Relaxed structures from a DFT study of N2 adsorbed on Ru(0001) precovered with 7.9 CO per nm²

They can include metastable forms and reference structures, such as a clean host or a free molecule. Learned potentials proposed many of the starting structures, and made any amorphous part.

A slab (C8N2O8Ru64), relaxed in rev-vdW-DF2 with the first 32 atoms held:
82
Lattice="10.8425 0 0 -5.4212 9.3898 0 0 0 22.5" pbc="T T F"
Ru 0 1.565 6
Ru 2.711 1.565 6
Ru 5.421 1.565 6
Ru 8.132 1.565 6
Ru -1.355 3.912 6
Ru 1.355 3.912 6
Ru 4.066 3.912 6
Ru 6.777 3.912 6
Ru -2.711 6.26 6
Ru 0 6.26 6
Ru 2.711 6.26 6
Ru 5.421 6.26 6
Ru -4.066 8.607 6
Ru -1.355 8.607 6
Ru 1.355 8.607 6
Ru 4.066 8.607 6
Ru 1.355 0.783 8.138
Ru 4.066 0.783 8.138
Ru 6.777 0.783 8.138
Ru 9.487 0.783 8.138
Ru 0 3.13 8.138
Ru 2.711 3.13 8.138
Ru 5.421 3.13 8.138
Ru 8.132 3.13 8.138
Ru -1.355 5.477 8.138
Ru 1.355 5.477 8.138
Ru 4.066 5.477 8.138
Ru 6.777 5.477 8.138
Ru -2.711 7.825 8.138
Ru 0 7.825 8.138
Ru 2.711 7.825 8.138
Ru 5.421 7.825 8.138
Ru 4.072 3.9 10.248
Ru -2.705 6.261 10.244
Ru 0.001 6.262 10.241
Ru -4.052 8.6 10.232
Ru 1.359 8.599 10.231
Ru 0.005 1.555 10.28
Ru 2.704 1.561 10.262
Ru 5.441 1.559 10.262
Ru 8.139 1.557 10.281
Ru -1.349 3.906 10.259
Ru 1.359 3.889 10.254
Ru 6.786 3.889 10.255
Ru 2.729 6.263 10.253
Ru 5.413 6.263 10.252
Ru -1.351 8.599 10.261
Ru 4.072 8.6 10.277
Ru 2.703 3.121 12.312
Ru 5.429 3.122 12.312
Ru 4.07 5.451 12.338
Ru 1.366 0.823 12.351
Ru 4.071 0.837 12.406
Ru 6.772 0.821 12.351
Ru 9.492 0.807 12.393
Ru 0.028 3.108 12.37
Ru 8.099 3.107 12.367
Ru 1.382 5.431 12.381
Ru 6.753 5.429 12.383
Ru -1.351 5.48 12.396
Ru -2.685 7.801 12.435
Ru -0.021 7.801 12.429
Ru 2.731 7.799 12.432
Ru 5.406 7.798 12.43
C -1.332 3.966 13.794
C -4.055 8.486 13.842
C 1.358 8.486 13.842
C 4.06 7.253 13.938
C -1.36 7.237 13.968
C 4.064 1.118 14.295
C 1.482 5.27 14.284
C 6.663 5.278 14.287
N 9.486 0.848 14.413
O -1.366 3.831 14.976
O -4.06 8.787 14.991
O 1.349 8.784 14.991
O 4.068 7.036 15.097
O -1.349 7.128 15.141
O 4.061 1.273 15.437
O 1.532 5.189 15.431
O 6.618 5.202 15.435
N 9.484 0.865 15.526

A slab (C8N2O8Ru64), relaxed in rev-vdW-DF2 with the first 32 atoms held:
82
Lattice="10.8425 0 0 -5.4212 9.3898 0 0 0 22.5" pbc="T T F"
Ru 0 1.565 6
Ru 2.711 1.565 6
Ru 5.421 1.565 6
Ru 8.132 1.565 6
Ru -1.355 3.912 6
Ru 1.355 3.912 6
Ru 4.066 3.912 6
Ru 6.777 3.912 6
Ru -2.711 6.26 6
Ru 0 6.26 6
Ru 2.711 6.26 6
Ru 5.421 6.26 6
Ru -4.066 8.607 6
Ru -1.355 8.607 6
Ru 1.355 8.607 6
Ru 4.066 8.607 6
Ru 1.355 0.783 8.138
Ru 4.066 0.783 8.138
Ru 6.777 0.783 8.138
Ru 9.487 0.783 8.138
Ru 0 3.13 8.138
Ru 2.711 3.13 8.138
Ru 5.421 3.13 8.138
Ru 8.132 3.13 8.138
Ru -1.355 5.477 8.138
Ru 1.355 5.477 8.138
Ru 4.066 5.477 8.138
Ru 6.777 5.477 8.138
Ru -2.711 7.825 8.138
Ru 0 7.825 8.138
Ru 2.711 7.825 8.138
Ru 5.421 7.825 8.138
Ru 8.137 1.569 10.241
Ru -0.001 6.257 10.249
Ru -4.066 8.609 10.249
Ru 1.371 8.583 10.246
Ru 4.067 8.606 10.246
Ru 0.01 1.567 10.268
Ru 2.723 1.556 10.251
Ru 5.417 1.564 10.266
Ru -1.353 3.914 10.27
Ru 1.354 3.898 10.262
Ru 4.074 3.915 10.259
Ru 6.784 3.903 10.305
Ru -2.707 6.254 10.258
Ru 2.719 6.262 10.25
Ru 5.433 6.254 10.26
Ru -1.344 8.616 10.255
Ru 4.059 0.777 12.318
Ru -1.339 5.48 12.299
Ru 4.051 5.481 12.303
Ru 0.008 7.819 12.301
Ru 2.703 7.821 12.307
Ru 1.375 0.764 12.395
Ru 6.742 0.757 12.404
Ru 9.454 0.784 12.39
Ru -0.023 3.15 12.407
Ru 2.76 3.138 12.417
Ru 5.415 3.135 12.382
Ru 8.132 3.125 12.37
Ru 1.358 5.518 12.421
Ru 6.781 5.475 12.378
Ru -2.684 7.798 12.419
Ru 5.408 7.77 12.41
C 6.797 3.933 13.797
C 6.065 0.626 14.182
C 5.218 7.282 14.239
C -2.278 7.418 14.236
C 1.47 0.626 14.288
C 9.134 0.675 14.262
C 3.123 3.278 14.276
C 1.361 5.987 14.26
N -0.134 3.282 14.408
O 6.815 3.909 14.989
O 5.719 0.564 15.288
O 1.517 0.568 15.441
O 8.998 0.61 15.408
O 3.312 3.365 15.414
O 1.368 6.245 15.389
O 5.116 7.012 15.36
O -2.062 7.198 15.353
N -0.21 3.366 15.518

A slab (C8N2O8Ru64), relaxed in rev-vdW-DF2 with the first 32 atoms held:
82
Lattice="10.8425 0 0 -5.4212 9.3898 0 0 0 22.5" pbc="T T F"
Ru 0 1.565 6
Ru 2.711 1.565 6
Ru 5.421 1.565 6
Ru 8.132 1.565 6
Ru -1.355 3.912 6
Ru 1.355 3.912 6
Ru 4.066 3.912 6
Ru 6.777 3.912 6
Ru -2.711 6.26 6
Ru 0 6.26 6
Ru 2.711 6.26 6
Ru 5.421 6.26 6
Ru -4.066 8.607 6
Ru -1.355 8.607 6
Ru 1.355 8.607 6
Ru 4.066 8.607 6
Ru 1.355 0.783 8.138
Ru 4.066 0.783 8.138
Ru 6.777 0.783 8.138
Ru 9.487 0.783 8.138
Ru 0 3.13 8.138
Ru 2.711 3.13 8.138
Ru 5.421 3.13 8.138
Ru 8.132 3.13 8.138
Ru -1.355 5.477 8.138
Ru 1.355 5.477 8.138
Ru 4.066 5.477 8.138
Ru 6.777 5.477 8.138
Ru -2.711 7.825 8.138
Ru 0 7.825 8.138
Ru 2.711 7.825 8.138
Ru 5.421 7.825 8.138
Ru 2.716 6.261 10.24
Ru 5.423 6.262 10.237
Ru -4.061 8.601 10.232
Ru 1.367 8.6 10.232
Ru 0.013 1.558 10.278
Ru 2.71 1.56 10.264
Ru 5.433 1.558 10.262
Ru 8.131 1.56 10.278
Ru -1.349 3.902 10.251
Ru 1.366 3.888 10.256
Ru 4.072 3.903 10.253
Ru 6.779 3.889 10.255
Ru -2.692 6.264 10.256
Ru -0.007 6.265 10.256
Ru -1.349 8.598 10.264
Ru 4.071 8.605 10.272
Ru 0.005 3.126 12.31
Ru 8.126 3.125 12.311
Ru -1.351 5.451 12.342
Ru 1.364 0.822 12.352
Ru 4.071 0.81 12.4
Ru 6.774 0.825 12.35
Ru 9.492 0.836 12.398
Ru 2.681 3.103 12.37
Ru 5.447 3.105 12.374
Ru 1.332 5.43 12.382
Ru 6.802 5.432 12.381
Ru 4.071 5.486 12.393
Ru -2.688 7.806 12.437
Ru -0.018 7.804 12.435
Ru 2.734 7.797 12.428
Ru 5.403 7.797 12.422
C 4.088 4.006 13.802
C -4.079 8.491 13.839
C 1.387 8.486 13.843
C -1.363 7.24 13.943
C 4.05 7.195 13.954
C 4.068 0.875 14.312
C 1.227 5.279 14.286
C 6.894 5.301 14.287
N 9.487 0.953 14.408
O 4.055 3.856 14.98
O -4.089 8.782 14.991
O 1.376 8.777 14.995
O -1.354 7.015 15.1
O 4.066 7.105 15.129
O 1.174 5.204 15.433
O 6.934 5.238 15.436
O 4.067 0.888 15.461
N 9.485 1.01 15.52

A slab (C8N2O8Ru64), relaxed in rev-vdW-DF2 with the first 32 atoms held:
82
Lattice="10.8425 0 0 -5.4212 9.3898 0 0 0 22.5" pbc="T T F"
Ru 0 1.565 6
Ru 2.711 1.565 6
Ru 5.421 1.565 6
Ru 8.132 1.565 6
Ru -1.355 3.912 6
Ru 1.355 3.912 6
Ru 4.066 3.912 6
Ru 6.777 3.912 6
Ru -2.711 6.26 6
Ru 0 6.26 6
Ru 2.711 6.26 6
Ru 5.421 6.26 6
Ru -4.066 8.607 6
Ru -1.355 8.607 6
Ru 1.355 8.607 6
Ru 4.066 8.607 6
Ru 1.355 0.783 8.138
Ru 4.066 0.783 8.138
Ru 6.777 0.783 8.138
Ru 9.487 0.783 8.138
Ru 0 3.13 8.138
Ru 2.711 3.13 8.138
Ru 5.421 3.13 8.138
Ru 8.132 3.13 8.138
Ru -1.355 5.477 8.138
Ru 1.355 5.477 8.138
Ru 4.066 5.477 8.138
Ru 6.777 5.477 8.138
Ru -2.711 7.825 8.138
Ru 0 7.825 8.138
Ru 2.711 7.825 8.138
Ru 5.421 7.825 8.138
Ru 8.137 1.56 10.248
Ru 1.357 3.917 10.249
Ru 4.078 3.909 10.24
Ru 2.724 6.251 10.25
Ru -4.062 8.607 10.249
Ru 1.361 8.601 10.243
Ru 0.019 1.561 10.259
Ru 2.716 1.552 10.265
Ru 5.43 1.568 10.303
Ru -1.335 3.911 10.259
Ru 6.777 3.901 10.271
Ru -2.711 6.249 10.261
Ru 0.001 6.256 10.253
Ru 5.44 6.255 10.265
Ru -1.341 8.608 10.268
Ru 4.072 8.596 10.251
Ru 1.365 0.769 12.317
Ru -0.02 3.138 12.312
Ru 8.163 3.148 12.298
Ru -1.354 5.454 12.306
Ru 0.003 7.819 12.301
Ru 4.07 0.774 12.379
Ru 6.776 0.782 12.374
Ru 9.489 0.821 12.418
Ru 2.688 3.087 12.403
Ru 5.413 3.128 12.372
Ru 6.806 5.436 12.409
Ru 1.308 5.481 12.425
Ru 4.07 5.451 12.388
Ru 5.432 7.846 12.393
Ru -2.663 7.851 12.421
Ru 2.677 7.851 12.403
C 5.523 1.57 13.808
C 9.424 1.434 14.218
C 2.353 2.603 14.214
C 0.713 5.39 14.228
C 3.905 5.306 14.276
C -2.199 7.985 14.256
C 2.353 8.091 14.264
C 5.502 8.055 14.282
N 6.965 5.271 14.402
O 5.452 1.599 14.997
O 9.381 1.754 15.332
O 2.161 2.347 15.328
O 0.399 5.34 15.343
O 3.835 5.242 15.427
O -1.941 8.045 15.384
O 2.172 8.217 15.399
O 5.548 8.161 15.431
N 7.075 5.161 15.508

A slab (C8N2O8Ru64), relaxed in rev-vdW-DF2 with the first 32 atoms held:
82
Lattice="10.8425 0 0 -5.4212 9.3898 0 0 0 22.5" pbc="T T F"
Ru 0 1.565 6
Ru 2.711 1.565 6
Ru 5.421 1.565 6
Ru 8.132 1.565 6
Ru -1.355 3.912 6
Ru 1.355 3.912 6
Ru 4.066 3.912 6
Ru 6.777 3.912 6
Ru -2.711 6.26 6
Ru 0 6.26 6
Ru 2.711 6.26 6
Ru 5.421 6.26 6
Ru -4.066 8.607 6
Ru -1.355 8.607 6
Ru 1.355 8.607 6
Ru 4.066 8.607 6
Ru 1.355 0.783 8.138
Ru 4.066 0.783 8.138
Ru 6.777 0.783 8.138
Ru 9.487 0.783 8.138
Ru 0 3.13 8.138
Ru 2.711 3.13 8.138
Ru 5.421 3.13 8.138
Ru 8.132 3.13 8.138
Ru -1.355 5.477 8.138
Ru 1.355 5.477 8.138
Ru 4.066 5.477 8.138
Ru 6.777 5.477 8.138
Ru -2.711 7.825 8.138
Ru 0 7.825 8.138
Ru 2.711 7.825 8.138
Ru 5.421 7.825 8.138
Ru -1.357 3.901 10.246
Ru 4.078 3.901 10.245
Ru -2.698 6.268 10.241
Ru 5.416 6.269 10.233
Ru -1.352 8.596 10.249
Ru 1.361 8.617 10.236
Ru 0.011 1.559 10.267
Ru 2.702 1.565 10.251
Ru 5.438 1.567 10.268
Ru 8.132 1.566 10.285
Ru 1.364 3.906 10.261
Ru 6.783 3.889 10.259
Ru -0.001 6.266 10.256
Ru 2.72 6.261 10.251
Ru -4.056 8.602 10.265
Ru 4.074 8.599 10.26
Ru 1.358 5.446 12.282
Ru 1.362 0.83 12.363
Ru 4.068 0.805 12.384
Ru 6.772 0.826 12.358
Ru 9.489 0.802 12.38
Ru 0.046 3.127 12.364
Ru 2.666 3.121 12.37
Ru 5.451 3.114 12.363
Ru 8.1 3.117 12.364
Ru -1.346 5.501 12.449
Ru 4.06 5.501 12.445
Ru 6.776 5.458 12.36
Ru -2.689 7.814 12.408
Ru -0.019 7.808 12.43
Ru 2.732 7.802 12.422
Ru 5.41 7.811 12.397
C -1.23 4.014 13.833
C 3.941 4.046 13.841
C -4.079 8.548 13.81
C 1.374 8.473 13.848
C -1.198 6.961 13.97
C 3.892 6.978 13.964
C 4.074 0.827 14.297
C 6.776 5.398 14.277
N 9.482 0.806 14.396
O -1.305 3.791 14.996
O 3.991 3.818 15.003
O -4.077 8.725 14.985
O 1.369 8.747 15.002
O -1.273 7.008 15.145
O 3.982 7.023 15.138
O 4.078 0.819 15.446
O 6.776 5.377 15.425
N 9.477 0.793 15.509
